Relaxed structures from a DFT study of the reaction GeH4(g) → GeH3* + H* (dissociative adsorption) at the two atoms of one dimer (bare Si and bare Si) on clean Si(001)-2×1, with one C atom just under the site

They can include metastable forms and reference structures, such as a clean host or a free molecule. Learned potentials proposed many of the starting structures, and made any amorphous part.

A slab (CGeH36Si111), relaxed in r2SCAN+rVV10 with the first 64 atoms held:
149
Lattice="15.3748 0 0 0 15.3748 0 0 0 25" pbc="T T F"
H 1.922 0.789 6
H 5.766 0.789 6
H 9.609 0.789 6
H 13.453 0.789 6
H 1.922 3.055 6
H 5.766 3.055 6
H 9.609 3.055 6
H 13.453 3.055 6
H 1.922 4.633 6
H 5.766 4.633 6
H 9.609 4.633 6
H 13.453 4.633 6
H 1.922 6.899 6
H 5.766 6.899 6
H 9.609 6.899 6
H 13.453 6.899 6
H 1.922 8.476 6
H 5.766 8.476 6
H 9.609 8.476 6
H 13.453 8.476 6
H 1.922 10.742 6
H 5.766 10.742 6
H 9.609 10.742 6
H 13.453 10.742 6
H 1.922 12.32 6
H 5.766 12.32 6
H 9.609 12.32 6
H 13.453 12.32 6
H 1.922 14.586 6
H 5.766 14.586 6
H 9.609 14.586 6
H 13.453 14.586 6
Si 1.922 1.922 6.968
Si 5.766 1.922 6.968
Si 9.609 1.922 6.968
Si 13.453 1.922 6.968
Si 1.922 5.766 6.968
Si 5.766 5.766 6.968
Si 9.609 5.766 6.968
Si 13.453 5.766 6.968
Si 1.922 9.609 6.968
Si 5.766 9.609 6.968
Si 9.609 9.609 6.968
Si 13.453 9.609 6.968
Si 1.922 13.453 6.968
Si 5.766 13.453 6.968
Si 9.609 13.453 6.968
Si 13.453 13.453 6.968
Si 0 1.922 8.327
Si 3.844 1.922 8.327
Si 7.687 1.922 8.327
Si 11.531 1.922 8.327
Si 0 5.766 8.327
Si 3.844 5.766 8.327
Si 7.687 5.766 8.327
Si 11.531 5.766 8.327
Si 0 9.609 8.327
Si 3.844 9.609 8.327
Si 7.687 9.609 8.327
Si 11.531 9.609 8.327
Si 0 13.453 8.327
Si 3.844 13.453 8.327
Si 7.687 13.453 8.327
Si 11.531 13.453 8.327
Si 11.534 0.002 9.694
Si 15.297 0.001 9.686
Si 7.673 3.834 9.662
Si 15.372 3.847 9.691
Si 3.93 3.855 9.686
Si 11.592 3.852 9.692
Si 3.889 7.673 9.698
Si 7.641 7.695 9.662
Si 11.562 7.681 9.685
Si 15.331 7.684 9.681
Si 3.889 11.536 9.674
Si 7.665 11.536 9.68
Si 11.572 11.531 9.698
Si 15.333 11.53 9.693
Si 3.846 15.371 9.68
Si 7.617 15.372 9.676
Si 1.979 3.847 10.944
Si 9.616 3.835 10.937
Si 1.915 7.672 10.944
Si 9.581 7.697 10.928
Si 1.935 11.53 10.932
Si 1.878 15.37 10.941
Si 9.559 15.371 10.948
Si 9.612 11.55 10.968
Si 13.489 3.847 11.142
Si 5.834 3.859 11.142
Si 5.798 7.658 11.148
Si 13.447 7.691 11.134
Si 5.779 11.55 11.115
Si 5.725 15.361 11.123
Si 13.411 0.008 11.157
Si 13.454 11.517 11.171
Si 9.578 5.77 12.248
Si 1.916 1.92 12.262
Si 9.566 1.923 12.259
Si 2.04 5.76 12.29
Si 1.91 9.606 12.252
Si 9.617 9.609 12.259
Si 1.906 13.446 12.268
Si 9.578 13.469 12.297
Si 5.74 1.913 12.501
Si 13.477 5.772 12.532
Si 5.729 9.62 12.482
Si 13.435 1.941 12.568
Si 6.121 5.756 12.587
Si 13.414 9.581 12.584
Si 5.756 13.454 12.551
Si 13.435 13.456 12.564
C 7.937 5.741 13.455
Si 11.41 5.765 13.734
Si 7.735 9.515 13.71
Si 0.109 1.83 13.809
Si 7.728 1.909 13.766
Si 3.74 2.017 13.784
Si 11.37 2.046 13.786
Si 3.952 5.657 13.811
Si 0.163 5.87 13.791
Si 0.104 9.488 13.797
Si 11.351 9.538 13.825
Si 3.731 9.716 13.764
Si 3.726 13.333 13.797
Si 11.403 13.37 13.82
Si 0.094 13.555 13.812
Si 7.765 13.59 13.835
Si 8.593 4.067 14.164
Si 8.586 7.354 14.309
Si 10.495 0.023 14.531
Si 1.039 3.851 14.535
Si 2.936 7.651 14.502
Si 0.986 11.521 14.532
Si 8.666 11.526 14.53
Si 2.853 15.367 14.531
Si 10.725 3.944 15.077
Si 10.794 7.589 15.083
Si 10.871 11.472 15.139
Si 8.275 0.092 15.25
Si 3.281 3.845 15.238
Si 0.709 7.676 15.245
Si 0.632 0.004 15.255
Si 3.218 11.512 15.255
H 7.679 7.003 15.915
H 5.425 8.024 16.093
Ge 6.651 7.669 16.919
H 7.376 8.883 17.461
H 6.379 6.597 17.96

A slab (CGeH36Si111), relaxed in r2SCAN+rVV10 with the first 64 atoms held:
149
Lattice="15.3748 0 0 0 15.3748 0 0 0 25" pbc="T T F"
H 1.922 0.789 6
H 5.766 0.789 6
H 9.609 0.789 6
H 13.453 0.789 6
H 1.922 3.055 6
H 5.766 3.055 6
H 9.609 3.055 6
H 13.453 3.055 6
H 1.922 4.633 6
H 5.766 4.633 6
H 9.609 4.633 6
H 13.453 4.633 6
H 1.922 6.899 6
H 5.766 6.899 6
H 9.609 6.899 6
H 13.453 6.899 6
H 1.922 8.476 6
H 5.766 8.476 6
H 9.609 8.476 6
H 13.453 8.476 6
H 1.922 10.742 6
H 5.766 10.742 6
H 9.609 10.742 6
H 13.453 10.742 6
H 1.922 12.32 6
H 5.766 12.32 6
H 9.609 12.32 6
H 13.453 12.32 6
H 1.922 14.586 6
H 5.766 14.586 6
H 9.609 14.586 6
H 13.453 14.586 6
Si 1.922 1.922 6.968
Si 5.766 1.922 6.968
Si 9.609 1.922 6.968
Si 13.453 1.922 6.968
Si 1.922 5.766 6.968
Si 5.766 5.766 6.968
Si 9.609 5.766 6.968
Si 13.453 5.766 6.968
Si 1.922 9.609 6.968
Si 5.766 9.609 6.968
Si 9.609 9.609 6.968
Si 13.453 9.609 6.968
Si 1.922 13.453 6.968
Si 5.766 13.453 6.968
Si 9.609 13.453 6.968
Si 13.453 13.453 6.968
Si 0 1.922 8.327
Si 3.844 1.922 8.327
Si 7.687 1.922 8.327
Si 11.531 1.922 8.327
Si 0 5.766 8.327
Si 3.844 5.766 8.327
Si 7.687 5.766 8.327
Si 11.531 5.766 8.327
Si 0 9.609 8.327
Si 3.844 9.609 8.327
Si 7.687 9.609 8.327
Si 11.531 9.609 8.327
Si 0 13.453 8.327
Si 3.844 13.453 8.327
Si 7.687 13.453 8.327
Si 11.531 13.453 8.327
Si 11.534 0.002 9.694
Si 15.297 0.001 9.686
Si 7.674 3.834 9.661
Si 15.371 3.846 9.69
Si 3.929 3.855 9.685
Si 11.593 3.851 9.691
Si 3.889 7.673 9.698
Si 7.642 7.696 9.662
Si 11.563 7.682 9.685
Si 15.332 7.685 9.682
Si 3.889 11.536 9.674
Si 7.664 11.536 9.681
Si 11.57 11.53 9.7
Si 15.333 11.529 9.694
Si 3.845 15.372 9.68
Si 7.617 15.372 9.676
Si 1.978 3.844 10.941
Si 9.617 3.834 10.936
Si 1.916 7.672 10.946
Si 9.583 7.699 10.928
Si 1.936 11.527 10.935
Si 1.878 15.37 10.941
Si 9.559 15.371 10.949
Si 9.609 11.55 10.971
Si 13.489 3.847 11.141
Si 5.834 3.859 11.14
Si 5.798 7.66 11.147
Si 13.447 7.691 11.135
Si 5.778 11.551 11.115
Si 5.724 15.362 11.122
Si 13.411 0.009 11.158
Si 13.454 11.517 11.172
Si 9.578 5.771 12.242
Si 1.917 1.92 12.263
Si 9.566 1.923 12.258
Si 2.04 5.756 12.286
Si 1.915 9.603 12.258
Si 9.611 9.609 12.266
Si 1.907 13.446 12.266
Si 9.576 13.47 12.299
Si 5.739 1.915 12.5
Si 13.479 5.771 12.531
Si 5.728 9.622 12.483
Si 13.435 1.941 12.568
Si 6.124 5.757 12.581
Si 13.415 9.581 12.585
Si 5.754 13.456 12.55
Si 13.435 13.457 12.564
C 7.942 5.744 13.446
Si 11.41 5.761 13.729
Si 7.727 9.514 13.72
Si 0.109 1.83 13.811
Si 7.727 1.911 13.764
Si 3.742 2.022 13.786
Si 11.369 2.044 13.785
Si 3.951 5.66 13.802
Si 0.165 5.87 13.788
Si 0.106 9.488 13.8
Si 11.352 9.538 13.826
Si 3.736 9.722 13.774
Si 3.726 13.339 13.795
Si 11.402 13.372 13.82
Si 0.096 13.558 13.81
Si 7.763 13.594 13.835
Si 8.592 4.069 14.157
Si 8.583 7.355 14.306
Si 10.492 0.024 14.532
Si 1.039 3.852 14.536
Si 2.943 7.656 14.506
Si 0.986 11.523 14.53
Si 8.654 11.528 14.536
Si 2.854 15.373 14.532
Si 10.722 3.943 15.075
Si 10.789 7.585 15.072
Si 10.861 11.474 15.129
Si 3.285 3.853 15.238
Si 0.716 7.674 15.242
Si 0.632 0.004 15.259
Si 8.272 0.094 15.252
Si 3.215 11.522 15.257
H 7.673 7.161 15.944
H 6.6 4.961 16.287
H 5.303 7.104 16.644
Ge 6.623 6.377 16.838
H 7.162 6.465 18.252

A slab (CGeH36Si111), relaxed in r2SCAN+rVV10 with the first 64 atoms held:
149
Lattice="15.3748 0 0 0 15.3748 0 0 0 25" pbc="T T F"
H 1.922 0.789 6
H 5.766 0.789 6
H 9.609 0.789 6
H 13.453 0.789 6
H 1.922 3.055 6
H 5.766 3.055 6
H 9.609 3.055 6
H 13.453 3.055 6
H 1.922 4.633 6
H 5.766 4.633 6
H 9.609 4.633 6
H 13.453 4.633 6
H 1.922 6.899 6
H 5.766 6.899 6
H 9.609 6.899 6
H 13.453 6.899 6
H 1.922 8.476 6
H 5.766 8.476 6
H 9.609 8.476 6
H 13.453 8.476 6
H 1.922 10.742 6
H 5.766 10.742 6
H 9.609 10.742 6
H 13.453 10.742 6
H 1.922 12.32 6
H 5.766 12.32 6
H 9.609 12.32 6
H 13.453 12.32 6
H 1.922 14.586 6
H 5.766 14.586 6
H 9.609 14.586 6
H 13.453 14.586 6
Si 1.922 1.922 6.968
Si 5.766 1.922 6.968
Si 9.609 1.922 6.968
Si 13.453 1.922 6.968
Si 1.922 5.766 6.968
Si 5.766 5.766 6.968
Si 9.609 5.766 6.968
Si 13.453 5.766 6.968
Si 1.922 9.609 6.968
Si 5.766 9.609 6.968
Si 9.609 9.609 6.968
Si 13.453 9.609 6.968
Si 1.922 13.453 6.968
Si 5.766 13.453 6.968
Si 9.609 13.453 6.968
Si 13.453 13.453 6.968
Si 0 1.922 8.327
Si 3.844 1.922 8.327
Si 7.687 1.922 8.327
Si 11.531 1.922 8.327
Si 0 5.766 8.327
Si 3.844 5.766 8.327
Si 7.687 5.766 8.327
Si 11.531 5.766 8.327
Si 0 9.609 8.327
Si 3.844 9.609 8.327
Si 7.687 9.609 8.327
Si 11.531 9.609 8.327
Si 0 13.453 8.327
Si 3.844 13.453 8.327
Si 7.687 13.453 8.327
Si 11.531 13.453 8.327
Si 11.535 0.005 9.694
Si 15.293 0.001 9.688
Si 0 3.847 9.69
Si 7.676 3.836 9.664
Si 3.925 3.853 9.686
Si 11.594 3.853 9.687
Si 3.887 7.671 9.7
Si 7.619 7.697 9.659
Si 11.536 7.681 9.697
Si 15.325 7.684 9.682
Si 3.901 11.531 9.677
Si 7.67 11.534 9.68
Si 11.592 11.53 9.685
Si 15.349 11.531 9.689
Si 3.847 15.369 9.679
Si 7.621 15.373 9.68
Si 1.977 3.85 10.95
Si 9.623 3.902 10.933
Si 1.91 7.669 10.943
Si 9.543 7.733 10.938
Si 1.947 11.526 10.938
Si 9.635 11.565 10.939
Si 1.878 15.368 10.936
Si 9.564 0.031 10.957
Si 5.827 3.848 11.138
Si 13.49 3.843 11.134
Si 13.433 7.692 11.13
Si 5.789 11.523 11.124
Si 5.726 15.346 11.122
Si 13.406 0.011 11.165
Si 5.787 7.645 11.161
Si 13.472 11.527 11.156
Si 1.911 1.916 12.259
Si 9.578 1.979 12.261
Si 2.03 5.764 12.299
Si 9.448 5.823 12.274
Si 1.926 9.598 12.256
Si 9.594 9.658 12.267
Si 1.91 13.447 12.269
Si 9.599 13.481 12.277
Si 5.733 1.898 12.496
Si 13.469 5.768 12.519
Si 5.769 9.597 12.512
Si 5.759 13.433 12.543
Si 13.424 1.948 12.577
Si 6.106 5.728 12.595
Si 13.445 9.594 12.564
Si 13.433 13.452 12.566
C 7.89 5.691 13.475
Si 11.369 5.697 13.679
Si 0.103 1.825 13.805
Si 7.722 1.872 13.762
Si 3.733 2.003 13.78
Si 11.364 2.087 13.815
Si 3.947 5.646 13.822
Si 0.149 5.87 13.798
Si 7.755 9.338 13.78
Si 0.12 9.486 13.8
Si 3.751 9.696 13.769
Si 11.388 9.692 13.788
Si 3.733 13.324 13.799
Si 11.401 13.343 13.824
Si 7.787 13.482 13.794
Si 0.095 13.555 13.81
Si 8.533 4.047 14.212
Si 10.526 0.022 14.531
Si 1.027 3.846 14.531
Si 2.947 7.64 14.521
Si 8.65 11.372 14.53
Si 0.994 11.523 14.528
Si 2.849 15.353 14.532
Si 10.533 7.649 14.609
Si 8.137 7.186 14.88
Si 8.304 0.016 15.183
Si 3.263 3.831 15.231
Si 10.691 3.973 15.16
Si 3.22 11.501 15.245
Si 0.624 0.001 15.258
Si 0.71 7.674 15.256
Si 10.873 11.493 15.252
H 10.966 7.563 16.332
H 13.089 6.251 16.493
H 13.106 8.798 16.55
Ge 12.44 7.518 17.007
H 12.12 7.488 18.491
